Relaxed structures: P63/mmc MoS2(0001) on R-3m NaScO2(0001)

2 cells of MoS2(0001) on 2 of NaScO2(0001), with [11-20] along [11-20]; the film is strained by −0.6% and −0.6% in the plane and +0.9% along its normal. The learned potential PET-MAD placed the film on the substrate, for up to three pairs of terminations. DFT then relaxed up to 6 Å on each side of the interface, with the rest of the substrate held and the rest of the film rigid, and the same atoms of each slab alone.

The strained slab of P63/mmc MoS2(0001) alone (8 Mo and 16 S atoms), relaxed in r2SCAN+rVV10:
24
Lattice="-1.5775 2.7323 0 -4.7325 -2.7323 0 0 0 35.84" pbc="T T F"
S -4.702 -0.875 7.061
S -1.548 -0.876 7.061
Mo -3.126 -1.787 8.621
Mo -1.548 0.945 8.621
S -4.703 -0.874 10.181
S -1.548 -0.875 10.18
S -3.127 -1.788 13.229
S -1.549 0.944 13.229
Mo -4.704 -0.878 14.79
Mo -1.549 -0.878 14.79
S -3.127 -1.789 16.351
S -1.549 0.944 16.351
S -4.7 -0.88 19.484
S -1.545 -0.88 19.484
Mo -3.123 -1.792 21.045
Mo -1.545 0.941 21.045
S -4.701 -0.882 22.605
S -1.546 -0.882 22.605
S -3.128 -1.794 25.658
S -1.551 0.939 25.658
Mo -4.703 -0.883 27.219
Mo -1.548 -0.883 27.219
S -3.127 -1.794 28.779
S -1.55 0.938 28.779
